Relaxed structures from a DFT study of Cl on O's site in a stack of amorphous HfO2 between TiN(001) electrodes with 5.2 more O per nm²

They can include metastable forms and reference structures, such as a clean host or a free molecule. Learned potentials proposed many of the starting structures, and made any amorphous part.

A periodic cell (ClHf53N65O117Ti65), relaxed in r2SCAN:
301
Lattice="10.79 0 0 0 10.79 0 0.7237 -0.3621 28.615" pbc="T T T"
Ti 3.481 3.963 0.009
N 2.124 10.241 0.028
Ti 4.356 10.696 0.038
N 3.913 1.935 0.128
Ti 10.105 3.157 0.079
N 9.688 5.235 0.087
N 3.017 6.1 0.101
N 7.218 6.902 0.128
Ti 2.519 8.181 0.065
N 8.873 9.402 0.122
N 6.359 0.28 0.209
N 10.496 1.123 0.247
N 8 2.744 0.235
N 1.376 3.57 0.204
N 5.556 4.422 0.181
N 0.534 7.736 0.174
N 4.772 8.592 0.164
Ti 6.399 0.295 2.238
N 8.433 0.677 2.222
N 1.794 1.509 2.19
Ti 3.918 1.932 2.23
N 5.95 2.338 2.222
Ti 7.983 2.738 2.239
N 10.088 3.171 2.21
N 3.462 4.003 2.176
Ti 5.548 4.395 2.228
N 7.614 4.83 2.197
N 0.959 5.661 2.193
Ti 3.028 6.08 2.223
N 5.122 6.498 2.185
Ti 7.22 6.906 2.236
N 9.259 7.322 2.189
Ti 0.502 7.765 2.218
N 2.613 8.166 2.163
Ti 4.727 8.581 2.207
N 6.793 8.987 2.19
Ti 8.877 9.405 2.223
N 0.12 9.817 2.234
Ti 2.143 10.236 2.21
N 4.277 10.646 2.175
Ti 10.466 1.06 2.252
Ti 1.393 3.57 2.26
Ti 9.674 5.262 2.25
Ti 1.79 1.504 4.32
N 3.867 1.921 4.337
Ti 10.085 3.16 4.322
N 1.376 3.583 4.349
Ti 3.456 3.989 4.307
N 5.527 4.405 4.33
Ti 7.604 4.82 4.339
N 9.674 5.245 4.332
Ti 0.953 5.657 4.322
N 3.033 6.071 4.312
Ti 5.11 6.487 4.337
N 7.188 6.904 4.314
N 0.539 7.738 4.333
Ti 2.622 8.16 4.312
N 4.693 8.569 4.315
Ti 6.764 8.986 4.333
N 8.841 9.399 4.337
N 2.2 10.229 4.317
Ti 4.274 10.645 4.294
N 6.354 0.264 4.354
Ti 8.427 0.678 4.374
N 10.5 1.093 4.357
Ti 5.944 2.328 4.363
N 8.012 2.747 4.353
Ti 9.259 7.326 4.359
Ti 0.118 9.821 4.38
Ti 1.378 3.571 6.433
Ti 5.524 4.356 6.425
Ti 9.684 5.212 6.433
Ti 3.009 6.037 6.404
N 5.104 6.475 6.439
Ti 7.193 6.906 6.404
Ti 0.536 7.741 6.44
Ti 4.686 8.599 6.411
Ti 8.804 9.419 6.449
Ti 2.226 10.251 6.434
N 4.274 10.639 6.443
Ti 6.32 0.262 6.47
N 8.419 0.675 6.507
Ti 10.507 1.115 6.454
N 1.787 1.513 6.488
Ti 3.857 1.91 6.46
N 5.935 2.319 6.5
Ti 8.018 2.727 6.459
N 10.09 3.164 6.471
N 3.449 3.982 6.468
N 7.598 4.817 6.474
N 0.951 5.654 6.47
N 9.255 7.326 6.488
N 2.612 8.15 6.461
N 6.749 8.978 6.492
N 10.915 9.817 6.501
N 3.01 6.032 8.446
N 10.531 1.109 8.523
N 3.837 1.919 8.499
N 7.995 2.749 8.511
N 1.388 3.581 8.547
N 5.557 4.364 8.516
N 9.645 5.243 8.482
Ti 5.118 6.433 8.508
N 7.18 6.89 8.452
N 0.546 7.764 8.545
N 4.65 8.554 8.511
N 2.217 10.237 8.496
N 6.328 0.243 8.575
Ti 9.198 7.359 8.62
Ti 2.654 8.147 8.6
N 8.797 9.39 8.55
Ti 10.941 9.849 8.646
Ti 7.631 4.824 8.665
Ti 0.968 5.633 8.708
Ti 8.421 0.66 8.793
Ti 1.774 1.531 8.799
Ti 5.945 2.31 8.796
Ti 3.425 3.984 8.829
Ti 6.667 8.934 8.776
Ti 10.077 3.156 8.87
Ti 4.238 -0.091 8.995
O 5.069 6.151 10.359
O 8.629 0.822 10.537
O 0.682 5.798 10.483
O 2.644 7.983 10.492
O 11.05 9.806 10.524
O 5.7 2.42 10.602
O 9.981 3.408 10.586
O 3.7 3.856 10.626
O 7.628 4.9 10.576
O 9.316 7.343 10.557
O 6.375 8.53 10.587
O 4.16 0.211 10.706
O 1.869 1.488 10.698
Hf 5.757 4.409 11.29
Hf 0.634 7.847 11.262
Hf 9.617 5.24 11.526
Hf 4.343 7.586 11.575
Hf 3.74 2.007 11.869
Hf 7.928 8.375 11.902
Hf 0.995 0.208 12.059
Hf 8.432 1.292 12.44
O 7.351 10.334 12.368
O 7.301 2.872 12.569
O 1.57 9.124 12.649
O 10.89 6.555 12.688
O 9.705 8.873 12.684
O 5.408 6.04 12.758
O 8.28 6.444 12.82
O 2.95 6.806 12.845
O 2.358 3.503 12.932
O 4.473 9.012 12.945
O 10.44 1.388 12.96
O 4.834 3.589 13.009
O 2.555 0.854 13.14
O 9.957 4.199 13.156
O 4.972 1.098 13.565
O 6.917 8.217 13.7
Hf 3.382 5.118 13.858
Hf 6.046 10.054 13.939
Hf 0.656 3.311 14.002
Hf 9.73 7.399 14.113
Hf 2.775 8.583 14.241
O 7.486 1 14.414
Hf 6.278 2.754 14.383
Hf 6.618 6.249 14.428
O 7.393 4.43 14.739
O 1.591 4.93 14.931
O 0.779 7.778 14.98
Hf 3.393 0.885 15.123
O 4.883 5.16 15.245
O 4.353 9.795 15.233
O 1.842 10.107 15.258
O 1.845 2.156 15.436
O 9.194 8.882 15.432
O 3.186 6.977 15.482
O 8.564 6.422 15.588
O 10.081 0.607 15.835
O 10.224 3.244 15.787
O 4.821 2.311 15.878
O 6.768 9.836 15.946
O 6.172 7.239 16.2
Hf 8.11 0.565 16.347
Hf 10.951 9.47 16.287
O 7.42 2.625 16.388
Hf 8.732 4.443 16.387
Hf 1.36 6.393 16.491
Hf 0.585 1.884 16.9
Hf 7.868 8.182 17.017
Hf 4.529 6.336 17.074
O 3.509 0.416 17.184
O 10.495 5.404 17.182
Hf 5.033 9.78 17.295
O 0.469 7.886 17.531
Hf 5.733 2.693 17.691
O 3.975 8.203 17.684
O 9.038 9.819 17.683
O 0.807 -0.005 17.804
O 6.452 0.697 17.86
O 5.742 4.706 17.898
O 2.689 5.776 17.885
Cl 9.264 1.754 18.215
O 8.331 4.406 18.393
O 8.217 6.777 18.356
O 6.464 8.844 18.479
O 1.617 2.216 18.605
Hf 2.63 0.427 19.037
Hf 10.008 5.994 19.056
O 4.518 2.059 19.195
O 4.897 6.477 19.368
O 4.53 10.237 19.446
Hf 10.142 10.354 19.428
O 10.643 4.061 19.566
Hf 6.858 5.626 19.585
O 6.947 2.564 19.671
O 9.779 8.355 19.872
Hf 6.315 0.543 19.988
Hf 2.898 6.086 20.032
O 1.358 9.881 19.979
O 2.904 4.088 20.148
O 0.924 6.545 20.073
Hf 8.837 3.144 20.21
O 8.271 -0.06 20.283
Hf 5.172 8.349 20.283
O 10.415 1.595 20.569
Hf 1.225 2.996 20.642
O 7.103 7.376 20.588
O 8.635 5.157 20.74
O 2.606 1.362 20.849
O 3.05 8.003 20.8
Hf 4.441 2.988 21.011
Hf 0.79 8.32 21.162
O 5.671 4.601 21.272
O 6.298 9.693 21.408
Hf 8.394 8.766 21.496
O 10.278 9.925 21.62
O 5.474 1.364 21.726
O 8.624 2.692 22.124
O 11.284 4.284 22.112
O 2.942 5.891 22.147
O 5.155 7.337 22.139
O 9.767 7.301 22.196
Hf 9.623 0.945 22.447
O 3.769 9.986 22.418
O 2.998 3.004 22.552
Hf 9.428 5.325 22.774
Hf 2.683 0.833 22.876
O 8.2 10.316 22.979
O 0.712 1.437 23.054
Hf 3.465 7.854 23.115
O 1.41 8.349 23.085
Hf 5.78 5.567 23.16
Hf 5.684 -0.184 23.262
O 7.626 5.989 23.28
Hf 1.979 4.726 23.49
O 4.194 1.17 24.223
O 6.381 3.737 24.218
O 10.916 5.825 24.22
O 6.803 1.085 24.441
O 9.283 4.001 24.421
O 3.945 4.522 24.4
O 6.613 9.175 24.439
O 1.861 -0.049 24.596
O 9.451 1.223 24.578
O 2.433 6.632 24.64
O 4.953 6.821 24.573
O 9.704 8.919 24.703
O 4.12 9.162 24.661
O 1.205 3.373 24.879
Hf 11.239 7.783 24.865
Hf 4.858 2.831 25.14
Hf 7.921 2.669 25.191
Hf 8.283 10.203 25.152
Hf 11.411 1.456 25.293
Hf 10.498 4.63 25.981
Hf 5.62 8.278 25.962
Hf 3.687 5.802 26.086
Hf 2.997 9.969 26.122
O 1.274 8.877 26.425
O 6.264 2.562 26.553
O 10.187 6.698 26.584
O 8.492 4.202 26.739
O 7.522 8.841 26.735
O 10.303 -0.12 26.764
O 8.089 1.011 26.754
O 2.313 1.079 26.75
O 10.663 2.703 26.832
O 4.039 3.804 26.771
O 1.705 5.277 26.764
O 5.711 6.266 26.791
O 3.621 7.843 26.8
O 4.986 10.173 26.792
Ti 11.397 9.592 28.106
Ti 9.162 0.422 28.231
Ti 6.758 1.92 28.223
Ti 10.019 6.91 28.398
Ti 8.304 4.449 28.529
Ti 2.481 1.182 28.608
Ti 1.694 5.266 28.601
Ti 5.903 6.141 28.594
Ti 7.551 8.643 28.571

A periodic cell (ClHf53N65O117Ti65), relaxed in HSE06:
301
Lattice="10.79 0 0 0 10.79 0 0.7237 -0.3621 28.615" pbc="T T T"
Ti 1.745 1.561 0.038
Ti 3.462 3.967 0.039
Ti 0.956 5.592 0.025
Ti 5.182 6.522 0.017
Ti 10.104 3.148 0.108
N 9.679 5.234 0.127
N 3 6.092 0.149
Ti 2.479 8.153 0.097
N 2.113 10.225 0.074
Ti 4.351 10.667 0.071
N 6.342 0.283 0.234
N 3.9 1.932 0.168
N 1.374 3.563 0.23
N 5.548 4.429 0.217
N 7.21 6.897 0.15
N 0.538 7.715 0.217
N 4.76 8.598 0.199
N 8.863 9.391 0.152
N 10.474 1.119 0.28
N 7.981 2.748 0.26
N 8.42 0.678 2.219
N 1.782 1.5 2.206
Ti 3.951 1.915 2.247
N 5.942 2.336 2.205
N 10.082 3.175 2.225
N 3.45 4.001 2.186
Ti 5.52 4.358 2.243
N 7.608 4.834 2.206
N 0.954 5.651 2.206
N 5.111 6.506 2.205
N 9.246 7.314 2.193
Ti 0.481 7.768 2.244
N 2.601 8.17 2.176
Ti 4.717 8.61 2.239
N 6.782 8.985 2.205
Ti 8.886 9.378 2.249
N 0.102 9.82 2.233
Ti 2.1 10.216 2.233
N 4.269 10.644 2.186
Ti 6.408 0.333 2.263
Ti 10.422 1.043 2.276
Ti 7.934 2.761 2.262
Ti 1.417 3.565 2.295
Ti 9.691 5.284 2.276
Ti 2.991 6.098 2.255
Ti 7.228 6.88 2.268
N 6.342 0.261 4.349
Ti 1.749 1.538 4.324
N 3.854 1.926 4.333
Ti 10.092 3.125 4.331
Ti 3.434 4.008 4.313
N 5.526 4.412 4.333
Ti 7.605 4.842 4.34
N 9.658 5.243 4.336
Ti 0.929 5.615 4.319
N 3.029 6.065 4.318
Ti 5.133 6.519 4.335
N 7.181 6.909 4.312
N 0.53 7.738 4.341
Ti 2.659 8.14 4.319
N 4.68 8.57 4.318
Ti 6.714 8.966 4.339
N 8.829 9.406 4.338
N 2.195 10.23 4.313
Ti 4.25 10.621 4.299
Ti 8.444 0.67 4.371
N 10.492 1.091 4.353
Ti 5.943 2.327 4.364
N 8.009 2.744 4.351
N 1.365 3.589 4.354
Ti 9.21 7.345 4.364
Ti 0.128 9.865 4.381
Ti 10.47 1.101 6.428
Ti 3.888 1.895 6.438
Ti 7.97 2.746 6.438
Ti 1.404 3.574 6.407
Ti 5.494 4.313 6.403
Ti 9.706 5.241 6.417
Ti 2.968 6.061 6.383
N 5.098 6.478 6.426
Ti 7.208 6.88 6.37
Ti 0.526 7.75 6.433
Ti 4.664 8.64 6.383
Ti 8.822 9.403 6.427
Ti 2.194 10.246 6.409
N 4.267 10.64 6.438
Ti 6.331 0.306 6.45
N 8.413 0.679 6.494
N 1.779 1.516 6.476
N 5.928 2.32 6.504
N 10.086 3.168 6.452
N 3.44 3.984 6.466
N 7.592 4.82 6.464
N 0.947 5.652 6.465
N 9.245 7.33 6.486
N 2.609 8.158 6.457
N 6.744 8.979 6.475
N 10.906 9.827 6.498
N 9.64 5.253 8.444
N 2.994 6.044 8.413
N 7.179 6.89 8.43
N 6.324 0.261 8.538
N 10.519 1.106 8.498
N 3.842 1.927 8.468
N 7.981 2.753 8.475
N 1.385 3.594 8.519
N 5.556 4.366 8.489
Ti 5.137 6.452 8.472
N 0.542 7.774 8.51
N 4.639 8.562 8.484
N 8.794 9.393 8.514
N 2.207 10.24 8.468
Ti 7.632 4.84 8.632
Ti 9.163 7.381 8.596
Ti 2.676 8.125 8.576
Ti 10.973 9.884 8.624
Ti 0.953 5.615 8.684
Ti 6.647 8.921 8.735
Ti 8.422 0.648 8.764
Ti 1.766 1.557 8.767
Ti 5.947 2.316 8.774
Ti 10.077 3.15 8.818
Ti 3.417 3.988 8.786
Ti 4.221 -0.079 8.947
O 5.044 6.165 10.314
O 0.674 5.808 10.441
O 8.604 0.812 10.494
O 9.984 3.422 10.518
O 7.62 4.902 10.533
O 9.307 7.344 10.517
O 2.644 7.983 10.457
O 6.377 8.527 10.547
O 11.054 9.814 10.491
O 4.162 0.219 10.643
O 5.708 2.437 10.563
O 3.695 3.857 10.577
O 1.884 1.502 10.658
Hf 5.739 4.435 11.231
Hf 0.623 7.854 11.219
Hf 9.625 5.231 11.497
Hf 4.345 7.597 11.549
Hf 3.751 2.02 11.829
Hf 7.919 8.357 11.873
Hf 1.024 0.214 12.021
O 7.351 10.309 12.348
Hf 8.444 1.248 12.413
O 7.339 2.832 12.564
O 10.888 6.557 12.645
O 9.695 8.858 12.647
O 1.571 9.125 12.614
O 5.421 6.043 12.716
O 8.289 6.432 12.796
O 2.969 6.816 12.83
O 10.446 1.35 12.915
O 2.387 3.511 12.927
O 4.478 9.011 12.931
O 4.863 3.591 12.963
O 2.575 0.872 13.108
O 10.001 4.181 13.112
O 4.987 1.095 13.552
O 6.924 8.205 13.68
Hf 3.402 5.126 13.835
Hf 6.056 10.044 13.928
Hf 0.691 3.33 14.005
Hf 9.741 7.404 14.082
Hf 2.777 8.582 14.213
Hf 6.303 2.735 14.344
O 7.497 0.971 14.401
Hf 6.635 6.24 14.405
O 7.398 4.421 14.739
O 1.615 4.941 14.916
O 0.786 7.779 14.951
Hf 3.409 0.887 15.104
O 4.892 5.183 15.217
O 4.367 9.804 15.219
O 1.858 10.116 15.221
O 1.859 2.157 15.435
O 9.212 8.874 15.424
O 3.191 6.991 15.475
O 8.586 6.412 15.559
O 10.098 0.627 15.835
O 10.259 3.272 15.797
O 4.849 2.308 15.861
O 6.784 9.821 15.939
O 6.203 7.219 16.188
Hf 8.127 0.557 16.336
Hf 10.971 9.486 16.257
O 7.451 2.616 16.376
Hf 8.749 4.449 16.382
Hf 1.375 6.418 16.491
Hf 0.605 1.889 16.907
Hf 7.881 8.178 17.012
Hf 4.542 6.341 17.058
O 3.515 0.412 17.175
O 10.503 5.44 17.202
Hf 5.048 9.78 17.282
O 0.555 7.943 17.497
Hf 5.762 2.696 17.671
O 4.008 8.197 17.668
O 9.059 9.821 17.666
O 0.82 -0.001 17.796
O 6.463 0.695 17.832
O 5.76 4.71 17.892
O 2.707 5.787 17.88
Cl 9.283 1.747 18.214
O 8.361 4.397 18.395
O 8.223 6.763 18.356
O 6.482 8.85 18.466
O 1.62 2.196 18.632
Hf 2.638 0.415 19.033
Hf 10.001 5.951 19.087
O 4.544 2.066 19.18
O 4.903 6.473 19.377
O 4.544 10.229 19.433
Hf 10.157 10.349 19.42
O 6.976 2.548 19.636
O 10.653 4.039 19.596
Hf 6.864 5.625 19.579
Hf 6.334 0.534 19.946
O 9.789 8.36 19.869
Hf 2.9 6.084 20.037
O 1.354 9.881 19.99
O 2.898 4.084 20.148
O 0.927 6.549 20.066
Hf 8.849 3.126 20.215
O 8.284 -0.075 20.264
Hf 5.176 8.339 20.297
O 10.423 1.58 20.585
O 7.103 7.373 20.585
Hf 1.24 2.97 20.684
O 8.629 5.138 20.745
O 3.059 8.003 20.805
O 2.645 1.337 20.86
Hf 4.432 2.98 20.996
Hf 0.784 8.312 21.175
O 5.662 4.583 21.288
O 6.319 9.694 21.379
Hf 8.396 8.773 21.475
O 10.265 9.916 21.634
O 5.525 1.379 21.686
O 8.643 2.672 22.127
O 11.276 4.283 22.135
O 2.928 5.897 22.157
O 5.158 7.327 22.159
O 9.772 7.291 22.182
Hf 9.637 0.937 22.473
O 2.958 3.005 22.526
O 3.844 9.982 22.48
Hf 9.431 5.319 22.795
Hf 2.713 0.817 22.904
O 8.16 10.327 22.985
O 0.728 1.423 23.067
O 1.414 8.357 23.106
Hf 5.78 -0.109 23.21
Hf 5.784 5.561 23.174
Hf 3.472 7.851 23.151
O 7.628 5.98 23.28
Hf 1.981 4.724 23.499
O 4.257 1.214 24.179
O 6.398 3.757 24.286
O 10.892 5.841 24.251
O 3.939 4.495 24.42
O 6.847 1.12 24.471
O 9.287 3.998 24.456
O 6.548 9.242 24.49
O 1.899 0.001 24.643
O 9.47 1.208 24.611
O 4.954 6.801 24.6
O 2.42 6.601 24.66
O 9.682 8.921 24.72
O 4.005 9.083 24.754
O 1.2 3.386 24.903
Hf 11.226 7.796 24.886
Hf 4.885 2.837 25.181
Hf 8.263 10.208 25.196
Hf 11.422 1.482 25.32
Hf 7.945 2.677 25.254
Hf 10.5 4.644 26.017
Hf 5.577 8.28 25.988
Hf 3.672 5.787 26.113
Hf 2.96 9.952 26.197
O 1.233 8.884 26.465
O 6.273 2.552 26.609
O 10.185 6.702 26.634
O 10.269 -0.139 26.83
O 8.086 1.005 26.802
O 2.285 1.077 26.811
O 4.046 3.806 26.809
O 8.5 4.221 26.785
O 1.698 5.263 26.811
O 5.681 6.277 26.842
O 7.492 8.837 26.767
O 4.949 10.161 26.838
O 10.659 2.712 26.865
O 3.589 7.808 26.866
Ti 11.347 9.62 28.141
Ti 9.139 0.42 28.293
Ti 6.761 1.909 28.266
Ti 9.997 6.901 28.433
Ti 8.298 4.455 28.565
Ti 7.534 8.634 28.594
